Relaxed structures from a DFT study of HNEt2 adsorbed on fluorinated α-Al2O3(0001), with 15.3 bridging F per nm²

They can include metastable forms and reference structures, such as a clean host or a free molecule. Learned potentials proposed many of the starting structures, and made any amorphous part.

A slab (Al42C4F42H11NO42), relaxed in r2SCAN+rVV10 with the first 28 atoms held:
142
Lattice="12.5758 0 0 -6.2879 10.891 0 0 0 27" pbc="T T F"
F 10.91 0.639 5
F 1.387 1.123 5.001
F 3.873 1.349 5.001
F 6.419 2.195 5.001
F 9.472 2.679 5
F -0.618 2.905 5
F 1.928 3.751 5
F 4.981 4.235 5
F 7.466 4.461 5
F -2.563 5.307 5
F 0.489 5.791 5
F 2.975 6.017 5
F 5.521 6.863 5
F -4.002 7.347 5
F -1.516 7.573 5
F 1.03 8.419 5.001
F 4.082 8.903 5
F 6.568 9.129 5
F -3.462 9.975 5
F -0.409 10.459 5
F 2.077 10.684 5
Al 5.391 1.038 5.824
Al 0.899 2.593 5.824
Al 8.984 4.149 5.824
Al 4.492 5.705 5.824
Al 0.001 7.261 5.824
Al -4.49 8.817 5.824
Al 3.594 10.373 5.824
Al 2.696 0.52 6.153
Al 10.78 2.075 6.152
Al 6.288 3.63 6.153
Al 1.798 5.186 6.153
Al -2.694 6.742 6.152
Al 5.39 8.298 6.152
Al 0.899 9.854 6.152
O 4.28 0.076 7.066
O 6.779 0.555 7.065
O 9.605 0.924 7.066
O -0.212 1.632 7.065
O 2.287 2.112 7.068
O 5.113 2.48 7.067
O 7.874 3.188 7.065
O 10.372 3.668 7.066
O 0.622 4.036 7.066
O 3.382 4.744 7.067
O 5.88 5.224 7.065
O 8.707 5.592 7.065
O -1.11 6.3 7.066
O 1.388 6.78 7.066
O 4.215 7.148 7.065
O 6.975 7.855 7.065
O -3.103 8.335 7.066
O -0.277 8.703 7.066
O 2.483 9.412 7.066
O 4.982 9.891 7.066
O -4.768 10.258 7.066
Al 0.001 0.001 7.879
Al 8.085 1.556 7.879
Al 3.594 3.112 7.893
Al -0.896 4.668 7.88
Al 7.187 6.223 7.879
Al 2.696 7.779 7.88
Al -1.796 9.335 7.88
Al 5.39 1.038 8.425
Al 0.901 2.594 8.426
Al 8.986 4.149 8.424
Al 4.491 5.704 8.426
Al 0.001 7.261 8.425
Al -4.491 8.816 8.425
Al 3.594 10.372 8.425
O 8.363 0.112 9.243
O 11.188 0.482 9.242
O 1.11 0.958 9.238
O 3.871 1.669 9.243
O 6.703 2.037 9.236
O 9.2 2.517 9.241
O -0.62 3.224 9.242
O 2.206 3.593 9.245
O 4.705 4.074 9.243
O 7.465 4.781 9.238
O -2.285 5.15 9.242
O 0.214 5.629 9.241
O 2.971 6.339 9.239
O 5.799 6.705 9.242
O 8.299 7.185 9.242
O -1.519 7.892 9.243
O 1.306 8.263 9.242
O 3.807 8.741 9.242
O 6.564 9.445 9.241
O -3.184 9.816 9.24
O -0.684 10.297 9.242
Al 2.695 0.519 10.155
Al 10.782 2.074 10.162
Al 6.291 3.629 10.151
Al 1.798 5.186 10.16
Al -2.694 6.742 10.163
Al 5.39 8.297 10.162
Al 0.898 9.855 10.162
Al 8.088 1.557 10.474
Al 3.595 3.111 10.504
Al -0.896 4.668 10.476
Al 7.187 6.223 10.474
Al 2.694 7.78 10.475
Al -1.796 9.335 10.474
Al -6.287 10.889 10.474
F 7.056 0.405 11.311
F 9.601 1.243 11.311
F -0.483 1.466 11.311
F 2.549 1.95 11.3
F 5.129 2.781 11.29
F 7.605 3.027 11.307
F -1.924 3.512 11.312
F 0.618 4.356 11.311
F 3.111 4.595 11.302
F 6.16 5.065 11.306
F 8.7 5.91 11.312
F -1.384 6.135 11.312
F 1.664 6.627 11.309
F 4.208 7.466 11.311
F 6.699 7.688 11.313
F -2.824 8.181 11.312
F -0.283 9.026 11.313
F 2.208 9.249 11.311
F 5.261 9.735 11.311
F -4.772 10.571 11.306
F -2.282 10.804 11.308
H 4.343 5.527 13.275
H 5.067 1.245 13.445
H 2.566 0.829 13.53
H 5.978 3.642 13.565
N 4.096 2.959 14.101
C 4.795 5.31 14.242
C 4.451 1.557 14.295
C 5.223 3.857 14.326
C 3.213 0.686 14.394
H 5.649 5.975 14.381
H -2.805 10.521 14.452
H 3.354 3.201 14.752
H 4.062 5.545 15.019
H 5.071 1.418 15.198
H 2.638 0.93 15.292
H 5.705 3.667 15.302

A slab (Al42C4F42H11NO42), relaxed in r2SCAN+rVV10 with the first 28 atoms held:
142
Lattice="12.5758 0 0 -6.2879 10.891 0 0 0 27" pbc="T T F"
F 10.91 0.639 5
F 1.387 1.123 5.001
F 3.873 1.349 5.001
F 6.419 2.195 5.001
F 9.472 2.679 5
F -0.618 2.905 5
F 1.928 3.751 5
F 4.981 4.235 5
F 7.466 4.461 5
F -2.563 5.307 5
F 0.489 5.791 5
F 2.975 6.017 5
F 5.521 6.863 5
F -4.002 7.347 5
F -1.516 7.573 5
F 1.03 8.419 5.001
F 4.082 8.903 5
F 6.568 9.129 5
F -3.462 9.975 5
F -0.409 10.459 5
F 2.077 10.684 5
Al 5.391 1.038 5.824
Al 0.899 2.593 5.824
Al 8.984 4.149 5.824
Al 4.492 5.705 5.824
Al 0.001 7.261 5.824
Al -4.49 8.817 5.824
Al 3.594 10.373 5.824
Al 2.696 0.52 6.154
Al 10.78 2.075 6.152
Al 6.287 3.63 6.153
Al 1.799 5.185 6.153
Al -2.694 6.742 6.151
Al 5.391 8.298 6.151
Al 0.899 9.854 6.152
O 4.28 0.076 7.066
O 6.778 0.555 7.065
O 9.605 0.924 7.065
O -0.213 1.632 7.064
O 2.287 2.113 7.069
O 5.113 2.48 7.069
O 7.874 3.188 7.065
O 10.372 3.668 7.066
O 0.622 4.036 7.066
O 3.382 4.743 7.068
O 5.88 5.223 7.066
O 8.707 5.592 7.066
O -1.11 6.3 7.066
O 1.388 6.78 7.065
O 4.216 7.148 7.064
O 6.975 7.855 7.065
O -3.103 8.335 7.066
O -0.277 8.704 7.066
O 2.483 9.412 7.066
O 4.982 9.892 7.065
O -4.768 10.258 7.065
Al 0.001 0.001 7.879
Al 8.084 1.556 7.879
Al 3.595 3.112 7.9
Al -0.896 4.668 7.879
Al 7.187 6.223 7.879
Al 2.696 7.779 7.878
Al -1.797 9.336 7.88
Al 5.389 1.04 8.426
Al 0.902 2.593 8.426
Al 8.986 4.149 8.424
Al 4.491 5.702 8.425
Al 0 7.263 8.424
Al -4.492 8.815 8.424
Al 3.594 10.373 8.425
O 8.363 0.113 9.242
O 11.187 0.482 9.242
O 1.108 0.955 9.234
O 3.872 1.669 9.247
O 6.704 2.038 9.236
O 9.201 2.518 9.242
O -0.619 3.224 9.243
O 2.206 3.593 9.247
O 4.704 4.074 9.245
O 7.465 4.781 9.24
O -2.285 5.15 9.243
O 0.213 5.63 9.239
O 2.97 6.343 9.235
O 5.798 6.704 9.243
O 8.299 7.184 9.243
O -1.519 7.892 9.243
O 1.305 8.265 9.241
O 3.807 8.741 9.242
O 6.563 9.444 9.24
O -3.184 9.815 9.24
O -0.685 10.298 9.243
Al 2.692 0.516 10.153
Al 10.783 2.074 10.162
Al 6.29 3.629 10.151
Al 1.799 5.19 10.15
Al -2.694 6.742 10.162
Al 5.389 8.296 10.161
Al 0.898 9.856 10.161
Al 8.089 1.558 10.473
Al 3.591 3.108 10.521
Al -0.895 4.668 10.475
Al 7.186 6.222 10.474
Al 2.693 7.783 10.472
Al -1.797 9.336 10.475
Al 6.288 10.887 10.473
F 7.058 0.404 11.31
F 9.602 1.244 11.312
F -0.482 1.465 11.31
F 2.53 1.941 11.287
F 5.134 2.783 11.289
F 7.606 3.028 11.306
F -1.919 3.512 11.314
F 0.622 4.362 11.309
F 3.118 4.615 11.29
F 6.16 5.065 11.313
F 8.701 5.91 11.312
F -1.383 6.135 11.312
F 1.662 6.63 11.306
F 4.206 7.465 11.311
F 6.698 7.688 11.313
F -2.824 8.18 11.312
F -0.283 9.027 11.314
F 2.208 9.25 11.311
F 5.259 9.733 11.311
F -4.775 10.566 11.304
F -2.286 10.803 11.311
H 5.358 1.182 13.217
H 1.035 2.617 13.253
H 2.261 4.79 13.71
N 3.599 3.213 13.812
H 4.359 3.886 13.765
C 5.391 1.58 14.23
H 6.142 2.375 14.255
C 1.166 3.026 14.255
C 2.41 3.897 14.322
H 0.281 3.615 14.504
H 3.292 1.3 14.57
C 4.031 2.101 14.655
H 5.724 0.787 14.901
H 1.213 2.195 14.96
H 2.555 4.238 15.362
H 4.058 2.392 15.721

A slab (Al42C4F42H11NO42), relaxed in r2SCAN+rVV10 with the first 28 atoms held:
142
Lattice="12.5758 0 0 -6.2879 10.891 0 0 0 27" pbc="T T F"
F 10.91 0.639 5
F 1.387 1.123 5.001
F 3.873 1.349 5.001
F 6.419 2.195 5.001
F 9.472 2.679 5
F -0.618 2.905 5
F 1.928 3.751 5
F 4.981 4.235 5
F 7.466 4.461 5
F -2.563 5.307 5
F 0.489 5.791 5
F 2.975 6.017 5
F 5.521 6.863 5
F -4.002 7.347 5
F -1.516 7.573 5
F 1.03 8.419 5.001
F 4.082 8.903 5
F 6.568 9.129 5
F -3.462 9.975 5
F -0.409 10.459 5
F 2.077 10.684 5
Al 5.391 1.038 5.824
Al 0.899 2.593 5.824
Al 8.984 4.149 5.824
Al 4.492 5.705 5.824
Al 0.001 7.261 5.824
Al -4.49 8.817 5.824
Al 3.594 10.373 5.824
Al 2.696 0.519 6.153
Al 10.78 2.075 6.152
Al 6.289 3.631 6.153
Al 1.797 5.186 6.152
Al -2.694 6.742 6.152
Al 5.391 8.298 6.152
Al 0.899 9.854 6.153
O 4.28 0.076 7.066
O 6.778 0.556 7.066
O 9.604 0.924 7.065
O -0.212 1.632 7.065
O 2.287 2.112 7.066
O 5.114 2.48 7.066
O 7.873 3.188 7.066
O 10.371 3.668 7.065
O 0.622 4.036 7.065
O 3.382 4.744 7.066
O 5.88 5.224 7.066
O 8.706 5.592 7.066
O -1.11 6.3 7.066
O 1.389 6.779 7.066
O 4.215 7.147 7.066
O 6.975 7.856 7.066
O -3.103 8.336 7.066
O -0.276 8.703 7.066
O 2.483 9.411 7.066
O 4.982 9.891 7.065
O -4.767 10.259 7.066
Al 0.001 0 7.88
Al 8.085 1.556 7.88
Al 3.594 3.112 7.882
Al -0.897 4.668 7.88
Al 7.187 6.224 7.881
Al 2.696 7.779 7.881
Al -1.796 9.335 7.882
Al 5.391 1.037 8.426
Al 0.9 2.593 8.425
Al 8.983 4.15 8.425
Al 4.492 5.705 8.426
Al 0.001 7.261 8.426
Al -4.49 8.817 8.426
Al 3.593 10.371 8.425
O 8.363 0.113 9.243
O 11.188 0.481 9.239
O 1.112 0.961 9.241
O 3.87 1.668 9.242
O 6.698 2.038 9.242
O 9.196 2.516 9.239
O -0.621 3.225 9.238
O 2.207 3.594 9.241
O 4.706 4.073 9.242
O 7.463 4.78 9.242
O -2.286 5.15 9.241
O 0.214 5.629 9.241
O 2.972 6.336 9.241
O 5.799 6.706 9.242
O 8.299 7.185 9.241
O -1.52 7.892 9.242
O 1.307 8.262 9.242
O 3.807 8.74 9.241
O 6.565 9.448 9.242
O -3.184 9.818 9.242
O -0.684 10.296 9.242
Al 2.696 0.519 10.164
Al 10.78 2.074 10.15
Al 6.289 3.631 10.163
Al 1.798 5.186 10.162
Al -2.694 6.742 10.163
Al 5.39 8.298 10.162
Al 0.899 9.853 10.164
Al 0.002 0 10.475
Al 8.085 1.555 10.476
Al 3.595 3.112 10.477
Al -0.897 4.669 10.476
Al 7.187 6.224 10.477
Al 2.695 7.779 10.477
Al -1.796 9.335 10.477
F 7.058 0.401 11.312
F 9.602 1.246 11.313
F -0.488 1.473 11.302
F 2.565 1.957 11.311
F 5.11 2.798 11.31
F 7.603 3.025 11.311
F -1.93 3.509 11.301
F 0.619 4.348 11.305
F 3.109 4.58 11.31
F 6.159 5.068 11.311
F 8.702 5.91 11.309
F -1.384 6.136 11.311
F 1.666 6.623 11.31
F 4.21 7.466 11.31
F 6.701 7.694 11.31
F -2.825 8.18 11.311
F -0.281 9.021 11.311
F 2.21 9.248 11.311
F 5.256 9.738 11.308
F -4.773 10.579 11.311
F -2.282 10.803 11.311
H 9.219 4.132 13.427
H 0.56 2.456 13.523
H 12.006 0.162 13.62
H -0.849 4.48 13.584
H 10.704 2.22 13.654
C 9.7 4.514 14.331
H -2.933 5.603 14.3
H 1.037 0.189 14.351
C 0.021 0.575 14.442
C 0.006 2.092 14.407
N -1.359 2.596 14.446
C -1.435 4.047 14.416
H 9.132 4.158 15.192
H 0.53 2.488 15.283
H -0.973 4.424 15.335
H 12.163 0.207 15.372
